Computed properties of Mg2NiO4 (Imma)

The starting structure is a guess, made by putting other elements into another crystal's structure, and relaxing or resizing it with learned potentials.

The geometry is from r2SCAN (VASP, 520 eV cutoff) under symmetry constraints. Single-point runs followed with the hybrid HSE06 (VASP). Values from PBEsol (VASP) and the machine-learned potential PET-OMAD-S follow a separate relaxation.

Computing times, on virtual CPUs of a shared AMD EPYC server
Method | k-points | One run
r2SCAN (VASP) | 7×7×7 | not given
r2SCAN (GPAW) | 7×7×7 | 21 min on 8 CPUs
PBEsol (VASP) | 7×7×7 | not given
SCAN (VASP) | 7×7×7 | not given
HSE06 (VASP) | 4×4×4 | not given
N12-SX (VASP) | 4×4×4 | not given
PET-OMAD-S | n/a | under 1 s on 1 CPU
PBEsol+DMFT (w2dynamics) | 8×8×8 | not given
One run is the wall time to compute the 14-atom cell from scratch, at fixed geometry with those k-points, plus any analysis of its bands, orbitals and charges, which differs between methods. DMFT's k-points and times are for primitive cells, which can have fewer atoms, and one run covers its bands and all the iterations of its loop.

The properties listed below are for a state with no moment on Ni.

Band gap (eV): r2SCAN gives 0.48, HSE06 gives 1.97, PBEsol gives 0.06
Formation energy (eV/atom): r2SCAN gives −2.104, PBEsol gives −1.907
Volume per atom (Å³): r2SCAN gives 10.01, PBEsol gives 10.07, PET-OMAD-S gives 10.09
Bulk modulus (GPa): PET-OMAD-S gives 151
Harmonic-mean electron mass (m_e): r2SCAN gives 0.964

In r2SCAN the gap is indirect; the valence edge is mainly O p and Ni d; the conduction edge is mainly Ni d. In GPAW, r2SCAN gives a band gap of 0.62 eV. Dynamical mean-field theory (PBEsol+DMFT in w2dynamics; U = 8.9 eV and J = 0.93 eV on Ni d; a static U of 8 eV on O p) describes the paramagnet at 600 K. Such results depend on U and J, and a gap is typically 0.6 eV off. The paramagnet is an insulator, whose states are 53% Ni d just below the gap and 51% just above. It has a gap of about 0.9 eV and no large unscreened d moment.

At 0 K, PET-OMAD-S finds no imaginary vibration at the zone centre.

The crystal is orthorhombic (Imma). Its primitive cell in extended XYZ format, in Å:
14
Lattice="-2.8927 2.8987 4.1781 2.8927 -2.8987 4.1781 2.8927 2.8987 -4.1781" pbc="T T T"
O 0 3.092 2.083
O 2.893 -0.193 2.096
O 2.893 2.705 -2.096
O 0 0.193 6.274
O 1.356 4.348 0.221
O 1.536 -1.449 3.958
O 1.536 1.449 4.399
O 1.356 1.449 -0.221
Mg 0 2.899 0
Mg 0 0 0
Mg 2.893 1.449 0.892
Mg 0 1.449 3.286
Ni 1.446 -1.449 2.089
Ni 1.446 1.449 -2.089

Ni has 6 O at 1.87 to 1.92 Å.